Relaxed structures from a DFT study of these cases:
- bis(ethylcyclopentadienyl)ruthenium adsorbed on a full inhibitor layer of butanethiol (bound by BuSH → C4H9S* + ½ H2; 5.9 per nm²) on bare Mo(110)
- the reaction Ru(EtCp)2 → C14H17Ru* + H* (by C-H scission; Ru(EtCp)2 = bis(ethylcyclopentadienyl)ruthenium) at a full inhibitor layer of butanethiol (bound by BuSH → C4H9S* + ½ H2; 5.9 per nm²) on bare Mo(110)
- the reaction Ru(EtCp)2 → Ru(EtCp)* + EtCp* (Ru(EtCp)2 = bis(ethylcyclopentadienyl)ruthenium) at a full inhibitor layer of butanethiol (bound by BuSH → C4H9S* + ½ H2; 5.9 per nm²) on bare Mo(110)
- the reaction [C4H9S]* + Ru(EtCp)2 → EtCp* + [C4H9S]Ru(EtCp) (Ru(EtCp)2 = bis(ethylcyclopentadienyl)ruthenium) at a full inhibitor layer of butanethiol (bound by BuSH → C4H9S* + ½ H2; 5.9 per nm²) on bare Mo(110)
- bis(ethylcyclopentadienyl)ruthenium adsorbed on a full inhibitor layer of butanethiol (bound by BuSH → C4H9S* + ½ H2; 5.9 per nm²), less one molecule per cell, on bare Mo(110)
- the reaction Ru(EtCp)2 → C14H17Ru* + H* (by C-H scission; Ru(EtCp)2 = bis(ethylcyclopentadienyl)ruthenium) at a full inhibitor layer of butanethiol (bound by BuSH → C4H9S* + ½ H2; 5.9 per nm²), less one molecule per cell, on bare Mo(110)
- the reaction Ru(EtCp)2 → Ru(EtCp)* + EtCp* (Ru(EtCp)2 = bis(ethylcyclopentadienyl)ruthenium) at a full inhibitor layer of butanethiol (bound by BuSH → C4H9S* + ½ H2; 5.9 per nm²), less one molecule per cell, on bare Mo(110)
- the reaction [C4H9S]* + Ru(EtCp)2 → EtCp* + [C4H9S]Ru(EtCp) (Ru(EtCp)2 = bis(ethylcyclopentadienyl)ruthenium) at a full inhibitor layer of butanethiol (bound by BuSH → C4H9S* + ½ H2; 5.9 per nm²), less one molecule per cell, on bare Mo(110)

They can include metastable forms and reference structures, such as a clean host or a free molecule. Learned potentials proposed many of the starting structures, and made any amorphous part.

A slab (C50H99Mo88RuS9), relaxed in r2SCAN+rVV10 with the first 44 atoms held:
247
Lattice="12.9631 0 0 -6.1003 11.8623 0 0 0 35" pbc="T T F"
Mo 6.482 0 6
Mo 9.15 0.539 6
Mo 11.819 1.078 6
Mo 1.525 1.618 6
Mo 4.194 2.157 6
Mo 6.863 2.696 6
Mo 9.532 3.235 6
Mo -0.762 3.774 6
Mo 1.906 4.314 6
Mo 4.575 4.853 6
Mo 7.244 5.392 6
Mo -3.05 5.931 6
Mo -0.381 6.47 6
Mo 2.288 7.01 6
Mo 4.957 7.549 6
Mo 7.625 8.088 6
Mo -2.669 8.627 6
Mo 0 9.166 6
Mo 2.669 9.706 6
Mo 5.338 10.245 6
Mo -4.957 10.784 6
Mo -2.288 11.323 6
Mo 0 0 8.223
Mo 2.669 0.539 8.223
Mo 5.338 1.078 8.223
Mo 8.007 1.618 8.223
Mo 10.676 2.157 8.223
Mo 0.381 2.696 8.223
Mo 3.05 3.235 8.223
Mo 5.719 3.774 8.223
Mo 8.388 4.314 8.223
Mo -1.906 4.853 8.223
Mo 0.763 5.392 8.223
Mo 3.431 5.931 8.223
Mo 6.1 6.47 8.223
Mo 8.769 7.01 8.223
Mo -1.525 7.549 8.223
Mo 1.144 8.088 8.223
Mo 3.813 8.627 8.223
Mo 6.482 9.166 8.223
Mo -3.813 9.706 8.223
Mo -1.144 10.245 8.223
Mo 1.525 10.784 8.223
Mo 4.194 11.323 8.223
Mo 11.795 1.098 10.421
Mo 1.54 1.605 10.442
Mo 6.839 2.718 10.437
Mo 1.885 4.342 10.443
Mo -3.059 5.953 10.437
Mo 7.61 8.097 10.445
Mo -2.658 8.618 10.449
Mo 2.654 9.713 10.428
Mo 5.348 10.226 10.444
Mo -2.303 11.337 10.423
Mo 0.394 11.843 10.435
Mo 9.15 0.541 10.453
Mo 4.182 2.158 10.462
Mo 9.541 3.237 10.474
Mo -0.775 3.777 10.469
Mo 4.563 4.851 10.452
Mo 7.24 5.385 10.461
Mo -0.399 6.474 10.456
Mo 2.288 6.997 10.46
Mo 4.969 7.543 10.467
Mo 0.014 9.164 10.46
Mo -4.948 10.785 10.453
Mo 6.858 11.857 12.549
Mo 5.336 1.04 12.575
Mo 7.981 1.591 12.554
Mo 0.38 2.665 12.573
Mo 3.071 3.203 12.591
Mo 8.381 4.334 12.642
Mo -1.881 4.817 12.627
Mo 6.106 6.47 12.595
Mo 8.81 6.976 12.613
Mo 1.16 8.079 12.59
Mo 3.834 8.6 12.58
Mo -3.778 9.688 12.56
Mo -1.121 10.234 12.57
Mo 4.214 11.283 12.563
Mo 5.754 3.765 12.688
Mo 0.823 5.377 12.675
Mo 3.427 5.919 12.683
Mo -1.516 7.532 12.692
Mo 6.51 9.177 12.727
Mo 1.545 10.79 12.737
Mo 2.64 0.5 12.773
Mo 10.63 2.098 12.764
S 9.195 0.631 14.383
S 3.983 1.914 14.398
S -1.026 3.414 14.405
S 0.205 9.53 14.44
S -4.882 10.958 14.396
S 5.184 8.012 14.474
S -2.822 6.701 14.63
S 7.152 3.801 14.704
S 2.192 5.25 14.703
H 7.34 6.105 15.489
H 2.322 7.514 15.605
H -2.601 8.927 15.583
H 5.154 10.026 15.75
H 0.17 11.45 15.829
H 1.03 0.874 15.931
C 7.071 5.157 15.961
C 2.087 6.538 16.035
C -2.867 7.956 16.006
H 8.945 2.253 16.074
H 3.992 3.575 16.054
C 5.067 8.982 16.066
C 0.093 10.391 16.089
C -5.061 11.659 16.114
C 9.032 1.167 16.157
C 3.916 2.491 16.163
C -1.158 3.867 16.2
H -1.207 4.957 16.163
H 6.031 5.215 16.298
H -3.91 7.995 16.33
H 1.044 6.547 16.368
H 4.046 8.813 16.42
H -0.925 10.2 16.438
H 6.906 11.358 16.448
H 8.065 0.783 16.485
H 2.908 2.26 16.515
H 10.837 3.494 16.539
H 11.117 1.034 16.641
H 5.971 2.08 16.601
H 0.935 3.618 16.592
H 9.035 4.76 16.691
H 7.096 8.77 16.717
H 2.129 10.132 16.711
H -3 11.465 16.668
H 4.062 6.223 16.8
H -0.909 7.558 16.774
C 10.154 0.752 17.082
C 4.994 1.959 17.084
C -0.02 3.405 17.086
C 8.015 4.795 17.093
C -1.946 7.519 17.13
C 6.087 8.595 17.112
C 1.121 9.966 17.113
C -3.987 11.257 17.1
H -0.067 2.323 17.241
C 3.028 6.14 17.16
H 4.068 11.525 17.196
H 4.854 0.889 17.268
H 6.016 7.522 17.313
H 1.035 8.892 17.301
H -4.029 10.179 17.28
H 7.782 3.783 17.448
H 2.875 5.08 17.393
H -2.149 6.47 17.372
H 8.226 6.764 17.935
H 2.001 1.227 18.212
H 5.123 3.795 18.191
H -0.004 5.209 18.245
H 2.994 8.014 18.219
H -1.928 9.403 18.173
H 5.967 10.45 18.188
H 1.003 11.814 18.194
H 9.967 2.505 18.317
C 7.971 5.755 18.273
C 1.946 0.153 18.417
C 4.974 2.729 18.407
C -0.083 4.132 18.431
C 2.856 6.951 18.437
C -2.093 8.346 18.401
C 5.888 9.38 18.407
C 0.942 10.744 18.415
C 9.984 1.417 18.45
H 6.943 5.814 18.649
H 1.824 6.845 18.793
H -3.127 8.271 18.755
H 4.866 9.221 18.767
H -0.072 10.577 18.795
H -5.164 11.835 18.805
H 9.001 1.149 18.852
H 3.979 2.647 18.86
H -1.071 3.973 18.882
H 7.024 2.311 18.959
H 1.99 3.803 18.974
H 9.929 5.22 19.02
H 12.057 1.251 19.057
H 2.976 10.507 19.128
H -2.114 11.775 19.115
H 4.858 6.629 19.189
H -0.105 7.984 19.183
H 7.904 9.16 19.173
C 6.026 2.261 19.402
C 0.996 3.704 19.417
C 8.907 5.327 19.393
C 11.062 1.041 19.457
C 3.825 6.523 19.53
C -1.145 7.907 19.508
C 6.874 9.015 19.508
C 1.954 10.39 19.496
C -3.134 11.651 19.487
H 5.853 1.226 19.709
H 0.869 2.662 19.719
H 4.921 11.84 19.704
H 8.599 4.367 19.813
H 3.675 5.474 19.801
H -1.327 6.866 19.79
H 6.766 7.971 19.809
H 1.838 9.356 19.828
H -3.247 10.614 19.808
H 8.924 6.048 20.214
H 6.037 2.876 20.304
H 0.973 4.318 20.32
H 2.856 0.425 20.368
H 10.95 1.601 20.388
H 3.715 7.12 20.438
H -1.259 8.522 20.404
H 6.723 9.634 20.396
H 1.843 11.037 20.371
H 6.263 5.257 20.709
H 8.43 2.243 20.924
H 10.202 4.076 21.788
C 6.276 5.303 21.786
C 8.623 2.502 21.954
H 7.824 6.866 22.209
C 9.566 3.469 22.416
H 4.731 3.795 22.368
C 7.104 6.152 22.581
C 5.463 4.529 22.67
Ru 7.564 4.07 23.046
H 7.223 1.164 23.076
C 7.984 1.93 23.094
H -1.635 5.592 23.263
C 9.516 3.507 23.847
C 5.787 4.887 24.019
C 6.802 5.896 23.953
H -3.102 6.27 23.968
C -2.206 5.689 24.189
C 8.535 2.546 24.259
H 3.941 2.781 24.415
C 10.379 4.325 24.755
H 7.254 6.382 24.805
H -1.592 6.248 24.897
H 5.537 2.28 24.971
H -1.67 3.759 24.975
C 4.689 2.929 25.196
H 8.268 2.329 25.283
C 5.137 4.383 25.268
H 4.271 5.018 25.494
H 9.861 4.45 25.71
H 4.247 2.61 26.141
H 5.836 4.516 26.099

A slab (C50H99Mo88RuS9), relaxed in r2SCAN+rVV10 with the first 44 atoms held:
247
Lattice="12.9631 0 0 -6.1003 11.8623 0 0 0 35" pbc="T T F"
Mo 6.482 0 6
Mo 9.15 0.539 6
Mo 11.819 1.078 6
Mo 1.525 1.618 6
Mo 4.194 2.157 6
Mo 6.863 2.696 6
Mo 9.532 3.235 6
Mo -0.762 3.774 6
Mo 1.906 4.314 6
Mo 4.575 4.853 6
Mo 7.244 5.392 6
Mo -3.05 5.931 6
Mo -0.381 6.47 6
Mo 2.288 7.01 6
Mo 4.957 7.549 6
Mo 7.625 8.088 6
Mo -2.669 8.627 6
Mo 0 9.166 6
Mo 2.669 9.706 6
Mo 5.338 10.245 6
Mo -4.957 10.784 6
Mo -2.288 11.323 6
Mo 0 0 8.223
Mo 2.669 0.539 8.223
Mo 5.338 1.078 8.223
Mo 8.007 1.618 8.223
Mo 10.676 2.157 8.223
Mo 0.381 2.696 8.223
Mo 3.05 3.235 8.223
Mo 5.719 3.774 8.223
Mo 8.388 4.314 8.223
Mo -1.906 4.853 8.223
Mo 0.763 5.392 8.223
Mo 3.431 5.931 8.223
Mo 6.1 6.47 8.223
Mo 8.769 7.01 8.223
Mo -1.525 7.549 8.223
Mo 1.144 8.088 8.223
Mo 3.813 8.627 8.223
Mo 6.482 9.166 8.223
Mo -3.813 9.706 8.223
Mo -1.144 10.245 8.223
Mo 1.525 10.784 8.223
Mo 4.194 11.323 8.223
Mo 9.15 0.541 10.447
Mo 11.799 1.094 10.426
Mo 1.543 1.606 10.446
Mo 6.84 2.72 10.431
Mo 1.881 4.344 10.439
Mo 4.56 4.854 10.448
Mo 7.243 5.373 10.444
Mo 9.899 5.943 10.443
Mo -2.658 8.624 10.445
Mo 2.663 9.704 10.447
Mo 5.351 10.225 10.437
Mo -4.946 10.792 10.449
Mo -2.301 11.335 10.426
Mo 0.398 11.841 10.433
Mo 4.183 2.164 10.46
Mo 9.554 3.244 10.495
Mo -0.767 3.767 10.463
Mo -0.418 6.468 10.479
Mo 2.284 7 10.455
Mo 4.959 7.537 10.471
Mo 7.609 8.089 10.451
Mo 0.016 9.172 10.463
Mo 7.97 1.604 12.548
Mo 5.341 1.041 12.568
Mo 0.372 2.677 12.566
Mo 3.072 3.211 12.598
Mo 8.357 4.33 12.65
Mo 6.084 6.463 12.624
Mo 8.765 6.989 12.592
Mo -1.524 7.533 12.631
Mo 1.16 8.087 12.607
Mo 3.821 8.604 12.607
Mo -3.781 9.692 12.574
Mo -1.12 10.236 12.584
Mo 4.229 11.287 12.563
Mo 6.86 11.845 12.56
Mo 5.758 3.782 12.685
Mo 0.826 5.394 12.67
Mo 3.417 5.914 12.674
Mo 6.497 9.166 12.655
Mo 1.559 10.806 12.743
Mo 2.645 0.518 12.754
Mo 10.613 2.095 12.752
Mo -1.896 4.847 12.753
S 9.157 0.579 14.355
S 3.984 1.899 14.386
S -1.025 3.325 14.418
S 0.268 9.556 14.426
S -4.791 11.025 14.387
S -2.809 6.411 14.519
S 5.283 7.903 14.47
S 7.145 3.742 14.713
S 2.193 5.188 14.695
H 7.338 6.013 15.586
H -2.193 8.465 15.6
H -0.896 7.264 15.725
H 5.939 9.818 15.736
H 2.549 7.349 15.773
H 7.159 8.526 15.835
C -1.97 7.425 15.856
C 6.091 8.753 15.927
H 0.265 11.374 15.941
H 1.351 0.86 16.031
C 6.983 5.065 15.998
C 9.081 1.052 16.149
H 9.047 2.143 16.119
H 4.084 3.526 16.074
H -0.896 4.954 16.112
C 2.12 6.4 16.105
C 0.219 10.297 16.126
C -4.841 11.639 16.137
C 3.945 2.447 16.159
C -1.096 3.884 16.183
H 5.914 5.161 16.215
H 1.059 6.554 16.329
H 8.112 0.697 16.507
H 11.175 0.803 16.514
H 2.926 2.268 16.514
H 10.832 3.744 16.504
H -0.776 10.061 16.511
H -5.846 11.415 16.503
H 5.972 1.918 16.576
H 2.286 10.017 16.631
H -2.792 11.224 16.597
H 0.901 3.309 16.67
C 10.225 0.541 16.995
H 8.841 4.664 16.972
C -3.78 11.059 17.043
C 4.991 1.831 17.059
C -0.099 3.231 17.113
H 3.922 5.739 17.053
C 1.3 9.822 17.071
H -3.91 9.973 17.122
H 4.099 11.308 17.053
H 4.8 0.764 17.209
H -0.314 2.166 17.234
C 7.773 4.64 17.221
H 1.23 8.74 17.201
C 2.854 5.807 17.296
C -2.421 7.084 17.262
C 5.548 8.359 17.284
H -2.347 6.006 17.438
H -3.478 7.348 17.383
H 5.587 7.273 17.408
H 4.494 8.65 17.355
H 7.54 3.595 17.46
H 2.516 4.776 17.453
H -0.518 7.603 18.111
H -1.69 8.902 18.141
H 5.216 3.613 18.237
H 7.718 6.546 18.219
H 2.407 0.919 18.319
H 10.233 2.238 18.313
H 0.115 4.993 18.317
C -1.576 7.825 18.295
H 7.415 8.806 18.254
H 6.271 10.127 18.261
H 1.218 11.604 18.258
C 10.151 1.147 18.398
C 5.018 2.548 18.408
H 2.999 7.623 18.43
C 6.352 9.042 18.39
C 1.169 10.523 18.421
C -3.858 11.704 18.426
C -0.122 3.933 18.471
C 7.516 5.496 18.452
C 2.68 6.592 18.59
H 6.451 5.446 18.708
H 9.157 0.952 18.816
H 1.614 6.641 18.848
H 0.169 10.329 18.826
H -4.877 11.592 18.812
H 12.209 0.726 18.928
H 7.046 1.98 18.904
H 4.025 2.499 18.871
H -1.142 3.909 18.876
H 3.219 10.156 19.005
H 1.858 3.301 19.081
H -1.852 11.179 19.056
C 11.209 0.618 19.354
C 6.052 1.97 19.361
H 9.416 5.058 19.384
C 2.219 10.111 19.443
C -2.875 11.13 19.435
C 0.843 3.335 19.485
H 4.53 5.959 19.513
H 5.815 0.932 19.606
C 8.354 5.055 19.64
H 4.954 11.422 19.57
C 3.464 5.99 19.748
C -1.923 7.473 19.735
H -3.1 10.083 19.651
H 0.561 2.315 19.752
C 5.93 8.657 19.801
H 2.056 9.09 19.791
H -1.715 6.421 19.944
H -2.984 7.643 19.94
H 8.092 4.043 19.957
H 3.145 4.967 19.956
H 6.12 7.599 19.993
H 4.864 8.832 19.963
H 11.191 1.151 20.308
H 6.114 2.525 20.299
H 2.211 10.768 20.316
H 0.87 3.927 20.402
H -1.344 8.075 20.44
H -2.906 11.681 20.379
H 8.222 5.713 20.502
H 6.479 9.235 20.549
H 3.349 6.573 20.665
H 8.663 1.937 20.886
H 10.611 3.373 20.916
H 6.061 4.592 21.359
H 4.125 2.687 21.543
H 6.659 0.366 21.777
C 8.501 1.642 21.912
C 10.697 3.831 21.904
H -1.306 4.351 21.944
H 9.898 4.567 21.994
C 7.439 0.805 22.382
C 6.118 4.391 22.42
H 2.761 4.603 22.441
H 1.857 3.085 22.531
C 4.017 2.838 22.622
H 11.423 2.073 22.905
C 2.731 3.618 22.91
C 9.312 2.021 23.031
C 10.597 2.79 23.009
H 3.948 1.843 23.072
H 7.884 5.609 23.077
C 5.227 3.541 23.151
Ru 7.259 2.756 23.316
C 7.083 4.931 23.327
C 7.585 0.664 23.795
H 10.735 3.267 23.984
H 2.601 3.765 23.984
C 8.733 1.416 24.193
H 6.935 0.101 24.448
C 5.648 3.569 24.521
C 6.789 4.423 24.631
H 9.108 1.519 25.201
H 5.183 3.023 25.33
H 7.338 4.639 25.535

A slab (C46H90Mo88RuS8), relaxed in r2SCAN+rVV10 with the first 44 atoms held:
233
Lattice="12.9631 0 0 -6.1003 11.8623 0 0 0 32.5" pbc="T T F"
Mo 6.482 0 6
Mo 9.15 0.539 6
Mo 11.819 1.078 6
Mo 1.525 1.618 6
Mo 4.194 2.157 6
Mo 6.863 2.696 6
Mo 9.532 3.235 6
Mo -0.762 3.774 6
Mo 1.906 4.314 6
Mo 4.575 4.853 6
Mo 7.244 5.392 6
Mo -3.05 5.931 6
Mo -0.381 6.47 6
Mo 2.288 7.01 6
Mo 4.957 7.549 6
Mo 7.625 8.088 6
Mo -2.669 8.627 6
Mo 0 9.166 6
Mo 2.669 9.706 6
Mo 5.338 10.245 6
Mo -4.957 10.784 6
Mo -2.288 11.323 6
Mo 0 0 8.223
Mo 2.669 0.539 8.223
Mo 5.338 1.078 8.223
Mo 8.007 1.618 8.223
Mo 10.676 2.157 8.223
Mo 0.381 2.696 8.223
Mo 3.05 3.235 8.223
Mo 5.719 3.774 8.223
Mo 8.388 4.314 8.223
Mo -1.906 4.853 8.223
Mo 0.763 5.392 8.223
Mo 3.431 5.931 8.223
Mo 6.1 6.47 8.223
Mo 8.769 7.01 8.223
Mo -1.525 7.549 8.223
Mo 1.144 8.088 8.223
Mo 3.813 8.627 8.223
Mo 6.482 9.166 8.223
Mo -3.813 9.706 8.223
Mo -1.144 10.245 8.223
Mo 1.525 10.784 8.223
Mo 4.194 11.323 8.223
Mo 9.144 0.54 10.445
Mo 11.803 1.099 10.442
Mo 1.55 1.604 10.439
Mo 6.832 2.721 10.438
Mo 1.882 4.343 10.431
Mo 7.256 5.375 10.438
Mo -3.053 5.947 10.443
Mo 2.304 7.004 10.449
Mo -2.645 8.611 10.433
Mo 2.656 9.719 10.439
Mo 5.357 10.224 10.434
Mo -2.309 11.334 10.428
Mo 0.389 11.841 10.437
Mo 4.182 2.161 10.461
Mo 9.55 3.235 10.485
Mo -0.781 3.766 10.468
Mo 4.553 4.856 10.469
Mo -0.379 6.467 10.481
Mo 4.971 7.545 10.457
Mo 7.611 8.097 10.451
Mo 0.012 9.168 10.462
Mo -4.954 10.781 10.461
Mo 7.963 1.598 12.546
Mo -0.001 0.017 12.557
Mo 5.322 1.052 12.566
Mo 0.399 2.709 12.583
Mo 3.047 3.27 12.624
Mo 8.374 4.325 12.64
Mo 0.841 5.422 12.601
Mo 6.142 6.478 12.59
Mo 8.775 6.98 12.614
Mo 1.142 8.061 12.619
Mo 3.849 8.657 12.568
Mo -3.767 9.707 12.565
Mo -1.149 10.238 12.588
Mo 4.212 11.262 12.568
Mo 10.618 2.081 12.742
Mo 5.759 3.762 12.712
Mo -1.9 4.846 12.682
Mo 3.428 5.923 12.667
Mo -1.504 7.537 12.689
Mo 6.516 9.178 12.734
Mo 1.538 10.796 12.743
Mo 2.643 0.522 12.758
S 9.164 0.572 14.34
S 3.999 1.971 14.378
S -1.019 3.337 14.369
S 4.728 7.341 14.37
S 0.219 9.493 14.41
S -5.084 10.633 14.356
S -2.792 6.573 14.561
S 7.223 3.698 14.709
H 7.482 5.954 15.609
H -2.532 8.665 15.747
H 1.357 3.885 15.872
H 0.303 11.222 16.028
C 9.204 0.999 16.14
H 9.236 2.09 16.143
H 4.157 3.575 16.095
C 7.244 4.983 16.052
H 0.348 5.292 16.118
C 4.29 7.008 16.141
C -2.699 7.64 16.093
C 4.005 2.494 16.164
C -0.713 3.428 16.182
H 3.242 7.302 16.236
C 0.263 10.137 16.153
C -5.191 10.378 16.191
H 11.299 0.62 16.32
H 4.358 5.924 16.259
H 7.849 9.297 16.328
H -3.131 10.911 16.447
H 6.031 1.884 16.467
H 2.997 2.309 16.545
H -0.574 2.396 16.514
C 0.516 4.266 16.464
H 6.234 5.021 16.471
H -3.699 7.574 16.533
H 2.359 9.818 16.477
H 6.772 10.702 16.49
H 8.243 0.683 16.553
H -1.614 3.837 16.647
H -0.648 7.326 16.633
H -0.706 9.878 16.588
H 9.253 4.582 16.652
H 1.842 0.336 16.84
H 6.24 7.608 16.794
C 10.379 0.398 16.875
C -4.095 11.116 16.93
H 4.196 11.167 16.897
C 5.077 1.838 17.006
H 4.997 8.82 17.048
C 1.41 9.613 16.988
C 8.253 4.547 17.102
C -1.641 7.163 17.069
C 5.198 7.743 17.106
H 1.337 8.522 17.075
H 4.839 0.781 17.158
H -1.739 6.08 17.209
H 8.065 3.497 17.357
C 0.848 4.25 17.95
H 2.947 4.791 17.864
H 1.851 6.166 17.944
H 5.492 3.595 18.163
H 8.408 6.42 18.159
C 10.466 0.947 18.298
H 10.473 2.043 18.259
H 1.063 3.22 18.261
C 2.017 5.15 18.313
H -1.673 8.938 18.286
H 1.49 11.336 18.265
C 5.212 2.551 18.35
C 8.233 5.363 18.389
C -1.744 7.854 18.427
C 1.403 10.251 18.376
C -4.041 10.71 18.401
H -0.037 4.552 18.522
C 5.038 7.246 18.539
H -3.916 9.624 18.462
H -0.352 0.826 18.58
H 5.284 6.178 18.564
H -1.943 11.137 18.745
H 9.56 0.669 18.847
H 7.216 1.856 18.792
H 4.235 2.589 18.848
H 7.235 5.311 18.838
H 3.99 7.315 18.842
H -2.74 7.671 18.845
H 3.489 9.866 18.82
H 0.429 10.075 18.848
H -5.001 10.929 18.875
C 11.693 0.452 19.046
H 10.273 4.896 18.973
H 0.32 7.554 19.028
H 5.643 11.222 19.038
H 3.087 0.626 19.088
H 6.965 7.983 19.211
C -2.919 11.401 19.16
C 6.236 1.908 19.275
C 2.508 9.738 19.286
C 9.265 4.871 19.397
H 2.16 5.201 19.395
C -0.686 7.4 19.423
H 5.943 0.889 19.538
C 5.918 8.003 19.524
H 2.379 8.674 19.499
H 5.618 9.052 19.593
H 9.058 3.837 19.688
H -0.785 6.337 19.654
H 11.692 0.773 20.089
H 6.351 2.476 20.2
H 4.447 4.558 20.213
H 2.519 10.268 20.241
H -2.917 11.132 20.218
H 9.27 5.48 20.304
H -0.762 7.951 20.364
H 2.052 2.063 20.493
H 5.86 7.576 20.527
H -0.521 2.896 20.559
C 1.661 2.886 21.075
C 0.3 3.323 21.113
H -5.345 11.778 21.147
C 4.632 4.735 21.273
H 5.712 4.716 21.439
H -4.939 10.067 21.353
H 4.271 5.74 21.506
H 4.288 2.69 21.896
C 2.435 3.726 21.941
C -5.358 10.943 21.851
C 0.225 4.445 21.993
C 3.918 3.691 22.136
H 6.562 10.719 22.084
H -0.667 5.004 22.231
C 1.537 4.692 22.502
H -3.519 11.462 22.85
Ru 0.909 2.696 23.105
C -4.57 11.295 23.105
H 4.149 3.868 23.19
H 1.812 5.474 23.194
H 11.786 0.665 23.381
C 1.019 0.636 23.833
H -4.584 10.44 23.793
C -0.337 1.095 23.904
C 1.796 1.49 24.682
H 2.859 1.403 24.849
C -0.392 2.218 24.786
H -1.276 2.779 25.044
C 0.93 2.463 25.269
H 1.22 3.242 25.957
